Relaxed surfaces of Ta4Ir5As5 (I-4)

Miller indices refer to the conventional cell with roughly a = 9.4 Å, c = 6.0 Å. A slab's termination, or an adsorbate's site, needn't be the most stable one. Unless it was free, the lattice is the bulk crystal's, which may come from another functional.

A (110) slab (20 As, 20 Ir and 16 Ta atoms), relaxed in PBEsol with the first 18 atoms held:
56
Lattice="7.2639 0 0 2.3055 10.9308 0 0 0 28.1302" pbc="T T F"
Ir 6.054 0.992 11.954
Ir 3.574 6.458 11.954
Ta 2.377 4.381 12.723
Ta 7.162 9.847 12.723
As 3.74 1.712 12.791
As 8.524 7.178 12.791
Ir 7.287 5.059 13.373
Ir 4.808 10.525 13.373
As 0 0 14.065
As 4.785 5.465 14.065
Ir 3.442 3.315 14.757
Ir 8.226 8.78 14.757
As 1.033 3.78 15.339
As 5.818 9.245 15.339
Ta 2.402 1.097 15.407
Ta 7.186 6.563 15.407
Ir 7.314 1.564 16.177
Ir 4.835 7.03 16.177
As 6.312 2.431 7.74
Ir 1.994 5.949 8.244
Ir 4.799 0.515 8.298
As 6.905 6.645 8.571
As 2.318 0.992 8.663
Ta 1.112 3.702 8.794
Ta 5.951 9.189 8.825
Ir 6.087 4.322 9.584
Ir 3.623 9.698 9.562
As 3.634 4.921 9.896
As 8.467 10.326 9.981
Ta 4.8 2.172 10.096
Ta 2.296 7.547 10.073
Ir 2.366 2.731 10.764
Ir 7.161 8.224 10.777
Ta 1.23 0.53 11.391
Ta 6.014 6.024 11.418
As 7.178 3.236 11.599
As 4.697 8.687 11.583
As 4.881 2.183 16.526
As 2.424 7.665 16.54
Ta 3.554 4.903 16.712
Ta 8.357 10.36 16.739
Ir 3.636 0.025 17.359
Ir 8.414 5.495 17.366
Ta 7.255 3.278 18.036
Ta 4.857 8.725 18.056
As 1.21 0.467 18.182
As 5.923 5.934 18.2
Ir 4.771 3.688 18.55
Ir 2.383 9.156 18.565
Ta 8.516 7.05 19.291
Ta 3.725 1.596 19.374
As 2.449 4.454 19.504
As 7.346 10.018 19.488
Ir 6.244 7.787 19.848
Ir 1.234 2.257 19.877
As 6.076 2.366 20.421

A (110) slab (20 As, 20 Ir and 16 Ta atoms), relaxed in PBEsol:
56
Lattice="6.0014 0 0 0 13.2302 0 0 0 28.1302" pbc="T T F"
As 3.353 0.116 7.755
Ir 1.445 4.382 8.222
Ir 4.443 11.164 8.308
As 5.874 2.453 8.646
As 2.943 9.134 8.619
Ta 3.032 2.548 8.808
Ta 0.082 9.223 8.791
Ir 4.644 7.329 9.523
Ir 1.555 0.718 9.612
As 3.046 5.371 9.87
Ta 0.037 5.227 10.046
As 0.019 11.964 10.009
Ta 2.984 11.877 10.124
Ir 4.453 3.313 10.767
Ir 1.436 9.918 10.773
Ta 5.96 1.362 11.442
Ta 3.003 7.961 11.352
As 2.993 1.269 11.62
As 0.007 7.873 11.561
Ir 1.584 5.935 11.914
Ir 4.57 12.545 11.986
Ta 2.953 3.983 12.711
Ta 5.962 10.593 12.749
As 5.963 4.127 12.782
As 2.947 10.724 12.806
Ir 4.371 8.718 13.338
Ir 1.367 2.113 13.389
As 2.983 6.617 14.03
As 5.983 13.228 14.101
Ir 4.368 4.502 14.741
Ir 1.371 11.127 14.792
As 2.962 2.488 15.348
As 5.948 9.122 15.325
Ta 5.954 2.632 15.419
Ta 2.962 9.252 15.381
Ir 1.569 7.3 16.145
Ir 4.584 0.68 16.216
As 5.994 5.346 16.51
As 3.008 11.973 16.569
Ta 2.959 5.253 16.689
Ta 0.002 11.884 16.778
Ir 1.452 3.302 17.363
Ir 4.436 9.927 17.357
Ta 5.984 7.969 18.006
Ta 3.038 1.388 18.084
As 3.02 7.881 18.121
As 0.046 1.244 18.26
Ir 4.556 5.897 18.518
Ir 1.644 12.517 18.607
Ta 0.031 4.067 19.322
Ta 3.083 10.623 19.339
As 2.873 4.162 19.484
As 5.943 10.712 19.511
Ir 1.442 8.682 19.822
Ir 4.445 2.233 19.908
As 0.352 6.499 20.375

A (110) slab (10 As, 10 Ir and 8 Ta atoms), relaxed in PBEsol with the first 11 atoms held:
28
Lattice="6.0014 0 0 3.0007 6.6151 0 0 0 27.4381" pbc="T T F"
Ta 6.009 1.342 11.425
As 3.015 1.274 11.563
Ir 7.598 5.923 11.954
Ta 2.994 3.975 12.723
As 5.987 4.113 12.791
Ir 1.404 2.111 13.373
As 0 0 14.065
Ir 4.404 4.504 14.757
As 2.986 2.502 15.339
Ta 5.994 2.64 15.407
Ir 4.598 0.692 16.177
As 3.334 0.097 7.707
Ir 7.492 4.549 8.253
Ta 3.101 2.544 8.749
As 5.985 2.533 8.653
Ir 1.602 0.724 9.565
As 3.06 5.341 9.97
Ta 6.026 5.255 10.082
Ir 4.487 3.298 10.749
As 6.026 5.381 16.542
Ta 3.028 5.286 16.742
Ir 7.474 3.337 17.337
Ta 3.066 1.419 18.042
As 6.058 1.275 18.222
Ir 4.646 5.967 18.564
Ta 6.095 4.067 19.269
As 2.86 4.212 19.539
Ir 4.463 2.319 19.845

A (120) slab (25 As, 25 Ir and 20 Ta atoms), relaxed in PBEsol:
70
Lattice="6.0014 0 0 0 20.9188 0 0 0 23.5278" pbc="T T F"
As 5.916 10.299 7.325
As 5.94 6.258 7.415
Ta 3.055 10.32 7.545
As 5.85 19.048 7.546
As 5.891 2.095 7.557
Ta 3.103 6.239 7.57
Ir 1.449 12.335 7.634
Ta 2.993 2.075 7.703
Ir 1.59 4.188 7.707
Ir 1.594 8.296 7.699
As 0.414 14.636 7.736
Ir 1.39 16.947 7.71
Ta 2.911 19.027 7.717
Ir 1.486 0.101 8.056
As 3.07 12.632 9.482
As 3.04 16.63 9.548
Ta 5.979 4.193 9.634
Ir 4.517 6.274 9.585
Ta 5.977 8.347 9.623
Ir 4.441 10.406 9.611
Ta 0.012 12.472 9.572
Ir 4.376 2.214 9.744
Ir 4.649 14.638 9.728
Ta 0.008 16.791 9.678
Ir 4.365 18.741 9.715
As 2.97 4.304 9.807
As 2.974 8.232 9.796
As 3.096 0.026 9.86
Ir 1.601 12.563 11.543
As 5.97 1.988 11.738
Ir 1.366 8.494 11.747
Ta 2.965 10.445 11.689
Ta 3.02 14.667 11.685
As 0.035 18.921 11.684
Ta 2.965 2.106 11.839
Ir 1.366 4.057 11.781
As 5.972 6.276 11.764
As 5.97 10.564 11.79
As 0.035 14.549 11.844
Ir 1.525 16.735 11.764
Ta 3.02 18.803 11.843
Ir 1.601 20.907 11.985
As 2.974 4.319 13.732
As 2.97 8.248 13.721
As 3.096 12.525 13.668
Ir 4.376 10.337 13.783
Ir 4.365 14.729 13.813
Ta 0.008 16.679 13.85
Ir 4.649 18.832 13.799
Ir 4.441 2.146 13.917
Ta 5.977 4.204 13.905
Ir 4.517 6.277 13.943
Ta 5.979 8.358 13.894
Ta 0.012 0.079 13.955
As 3.04 16.84 13.98
As 3.07 20.838 14.046
Ir 1.486 12.451 15.471
Ir 1.594 4.256 15.829
Ir 1.59 8.364 15.82
Ta 2.993 10.476 15.825
Ta 2.911 14.443 15.811
Ir 1.39 16.524 15.818
As 0.414 18.834 15.792
Ir 1.449 0.216 15.894
Ta 3.055 2.231 15.983
Ta 3.103 6.312 15.957
As 5.891 10.457 15.971
As 5.85 14.422 15.982
As 5.94 6.293 16.112
As 5.916 2.253 16.202

A (312) slab (25 As, 25 Ir and 20 Ta atoms), relaxed in PBEsol with the first 14 atoms held:
70
Lattice="7.2639 0 0 2.3055 17.1616 0 0 0 23.5935" pbc="T T F"
As 7.179 5.255 11.694
Ir 2.282 9.373 11.663
As 2.285 1.632 11.766
Ir 7.235 2.736 11.788
Ta 4.799 3.427 11.794
Ta 2.383 6.847 11.8
As 4.785 8.581 11.791
Ta 7.192 10.306 11.772
Ir 7.177 12.871 11.791
Ta 4.765 13.743 11.799
As 7.297 15.513 11.796
Ir 4.888 16.257 11.783
Ir 4.734 5.957 11.93
As 2.379 11.923 11.909
As 2.446 1.831 7.386
As 7.361 5.141 7.455
As 4.809 8.551 7.483
As 7.175 15.43 7.533
Ta 4.813 3.437 7.647
Ta 2.445 6.704 7.592
Ta 7.093 10.131 7.586
As 2.242 11.83 7.606
Ta 9.511 17.14 7.612
Ir 7.169 2.502 7.724
Ir 2.234 9.25 7.692
Ir 7.255 12.769 7.739
Ir 4.708 16.474 7.709
Ir 4.857 5.928 7.838
Ta 1.219 3.412 9.647
Ta 3.525 10.23 9.628
As 5.88 12.059 9.629
Ir 8.37 16.265 9.606
Ta 3.648 0 9.651
Ir 3.653 2.581 9.7
Ir 1.343 5.947 9.68
As 8.254 8.428 9.672
Ir 5.991 9.562 9.685
Ta 8.39 13.713 9.677
As 3.548 15.404 9.701
As 6.093 1.622 9.808
As 3.698 5.17 9.762
Ir 3.482 12.793 9.768
As 3.414 15.532 13.736
As 5.979 1.684 13.807
Ir 3.533 2.523 13.834
As 1.222 8.661 13.825
Ta 1.168 3.479 13.906
Ir 1.219 6.07 13.888
Ta 5.995 6.906 13.942
Ir 6.123 9.447 13.896
As 5.792 11.939 13.901
Ir 3.508 13.036 13.88
Ta 8.312 13.725 13.947
Ta 5.899 17.142 13.947
As 3.646 5.06 14.037
Ir 8.286 16.271 14.005
Ir 2.385 9.497 15.734
Ir 7.205 2.537 15.779
Ir 4.749 6.278 15.927
Ta 2.356 7.033 15.93
Ta 7.221 10.282 15.945
Ir 7.015 12.829 15.88
Ir 4.534 16.224 15.855
As 2.242 1.631 15.992
As 7.257 5.252 16.034
Ta 4.584 13.685 16.003
Ta 9.424 17.105 15.992
As 2.329 12.105 16.119
As 4.887 8.804 16.191
As 7.073 15.465 16.164

A (121) slab (15 As, 15 Ir and 12 Ta atoms), relaxed in PBEsol with the first 14 atoms held:
42
Lattice="7.2639 0 0 -3.5451 10.5342 0 0 0 23.5849" pbc="T T F"
As 2.406 4.31 10.882
As -1.045 6.275 10.889
As 2.479 8.407 10.973
As -1.273 10.52 11.04
As 6.11 1.991 11.081
Ir 1.29 2.235 11.78
Ir 4.872 4.204 11.831
Ir -2.282 8.289 11.767
Ir 1.136 10.516 11.785
Ir 1.269 6.309 11.993
Ta 3.641 2.116 12.672
Ta 0.02 4.221 12.703
Ta 3.705 6.323 12.684
Ta 0.072 8.408 12.699
As 3.655 2.029 7.641
As 3.705 10.504 7.668
As 0.068 4.3 7.934
As 3.469 6.284 7.919
As 0.092 8.23 7.962
Ir 2.483 4.072 8.406
Ir -1.337 6.261 8.446
Ir 2.49 8.48 8.431
Ir 6.059 2.06 8.498
Ir -1.142 10.49 8.472
Ta 1.219 2.064 9.241
Ta -2.389 8.401 9.232
Ta 4.857 4.143 9.252
Ta 1.26 10.515 9.253
As -2.344 8.615 14.32
As 1.47 10.496 14.323
As 1.248 2.16 14.458
As 4.687 4.246 14.592
As 1.34 6.23 14.577
Ir 3.739 1.964 15.167
Ir -0.164 4.241 15.189
Ir 3.797 6.552 15.178
Ir 0.115 8.444 15.265
Ir 0.055 0.056 15.426
Ta 6.078 2.103 16.085
Ta -1.144 6.412 16.072
Ta 2.533 8.531 16.09
Ta -1.069 10.532 16.064

A (101) slab (15 As, 15 Ir and 12 Ta atoms), relaxed in PBEsol with the first 16 atoms held:
42
Lattice="7.2639 0 0 1.2396 7.1573 0 0 0 29.3238" pbc="T T F"
Ir 1.29 2.398 11.771
As 6.11 2.518 12.501
Ir 4.681 0.418 12.847
Ta 4.856 5.287 13.056
As 2.273 0.778 13.499
Ir 2.503 5.629 13.931
Ta 1.225 3.464 14.069
As 7.264 6.114 14.57
Ir 6.054 3.784 14.682
Ta 4.805 1.611 15.06
As 3.74 4.283 15.667
Ir 2.392 2.014 15.833
Ta 2.402 6.936 16.097
As 7.191 2.562 16.615
Ir 6.075 0.311 16.822
As 3.63 0.432 17.553
As 1.223 4.777 7.537
Ir 7.236 2.437 7.943
Ta 6.111 0.11 8.08
As 4.78 2.826 8.409
Ir 3.715 0.455 8.869
Ta 3.64 5.407 8.949
As 1.285 0.994 9.546
Ir 1.28 5.925 9.758
Ta 7.275 3.694 10.004
As 6.185 6.34 10.632
Ir 4.849 4.095 10.78
Ta 3.635 1.85 11.005
As 2.418 4.631 11.594
Ir 3.459 5.486 17.882
Ta 2.39 3.188 18.128
As 1.065 5.826 18.507
Ir 7.298 3.54 18.934
Ta 6.006 1.343 19.158
As 4.825 3.934 19.395
Ir 3.564 1.722 19.821
Ta 3.599 6.686 20.135
Ir 8.424 6.965 20.745
As 1.146 2.172 20.806
Ta 7.285 4.734 21.083
Ir 4.863 5.064 21.526
As 4.762 0.151 21.626

A (231) slab (25 As, 25 Ir and 20 Ta atoms), relaxed in PBEsol with the first 26 atoms held:
70
Lattice="7.2639 0 0 -1.0659 15.1806 0 0 0 27.1028" pbc="T T F"
As 1.207 14.794 11.4
Ir 1.29 1.972 11.612
Ta 3.705 6.158 11.569
As 4.958 12.721 11.813
Ta 0.02 4.115 12.062
Ir 3.615 14.958 12.127
As 1.434 10.625 12.213
Ta 3.641 2.057 12.508
Ir 0.197 12.785 12.613
As 4.885 8.709 12.65
Ir 3.748 10.908 13.281
As 1.325 6.495 13.368
Ta 2.551 13.112 13.493
Ir 0.087 8.82 13.599
As 4.752 4.532 13.782
Ir 3.769 6.891 13.994
Ta 6.184 11.077 13.95
As 1.24 2.46 14.194
Ta 2.499 9.034 14.444
Ir -0.103 4.697 14.508
As 4.979 0.363 14.595
Ta 6.12 6.976 14.89
Ir 3.742 2.524 14.994
As 0.1 13.629 15.032
Ir 0.029 0.646 15.662
As 3.804 11.414 15.75
As 3.722 0.922 7.568
Ir 2.626 3.095 8.061
As 6.201 14.106 8.124
Ir 6.092 1.155 8.557
Ta 4.974 3.371 8.803
As 2.58 11.898 8.932
Ir 1.357 14.236 8.917
Ta 1.298 1.315 9.162
As 5.941 9.981 9.326
Ir 4.979 12.255 9.308
Ta 3.751 14.437 9.646
As 6.136 5.704 9.77
As 2.542 8.038 9.756
Ir 1.146 10.083 9.833
Ta 0.102 12.354 10.105
Ir 4.968 7.897 10.271
As 2.413 3.837 10.362
Ir 1.255 5.99 10.862
As 6.147 1.566 11.031
Ta 0.06 8.177 11.085
Ir 4.878 3.877 11.235
Ta 6.094 2.843 15.866
Ir 2.547 13.714 15.965
Ta 2.471 0.781 16.312
As -0.063 9.46 16.265
Ir 6.284 11.815 16.351
As 3.718 7.413 16.6
Ta 4.967 13.952 16.795
Ir 2.324 9.631 16.891
As 0.214 5.241 16.992
As 3.668 3.391 17.406
Ir 6.215 7.386 17.358
Ta 1.308 11.991 17.395
Ir 2.527 5.575 18.024
As 0.145 1.184 18.138
Ta 1.297 7.735 18.211
Ir 6.133 3.444 18.367
As 2.465 14.318 18.61
Ir 2.587 1.541 18.704
Ta 4.946 5.665 18.667
As -0.786 12.654 18.848
Ta 1.305 3.692 19.126
Ir 4.951 14.576 19.142
Ta 4.895 1.615 19.583

A (211) slab (15 As, 15 Ir and 12 Ta atoms), relaxed in PBEsol with the first 17 atoms held:
42
Lattice="7.2639 0 0 3.5451 10.5342 0 0 0 24.982" pbc="T T F"
Ta 2.383 6.711 10.668
As 7.179 5.13 10.882
Ir 4.734 5.864 10.973
Ta 4.799 3.358 11.345
Ir 7.235 2.68 11.478
As 2.285 1.594 11.677
Ir 6.128 9.647 12.201
As 8.536 8.919 12.362
Ta 6.004 7.186 12.719
Ir 8.417 6.33 12.886
As 3.618 5.425 13.191
Ta 8.432 3.813 13.381
Ir 3.522 2.877 13.461
As 6.024 2.127 13.744
Ta 3.623 0.43 14.1
As 4.699 9.383 14.314
Ir 9.519 10.118 14.405
As 2.365 0.77 7.509
Ir 7.27 1.481 7.676
Ta 3.495 9.596 8.018
As 8.45 8.026 8.168
Ir 5.924 8.906 8.242
As 3.603 4.592 8.937
Ir 8.557 5.48 8.865
Ta 1.231 2.926 9.282
Ir 3.59 2.074 9.497
As 6 1.218 9.781
Ta 7.209 10.084 9.939
Ir 9.612 9.197 10.13
As 4.773 8.4 10.41
Ta 9.571 7.692 14.766
Ir 4.737 6.873 14.912
As 7.032 5.712 15.283
Ir 7.458 3.24 15.55
Ta 2.422 4.949 15.731
As 2.494 2.413 16.022
Ta 7.18 0.797 16.176
Ir 5.878 10.449 16.229
As 8.368 9.813 16.726
Ir 8.321 7.22 16.776
Ta 5.906 8.037 16.793
As 3.569 6.66 17.264
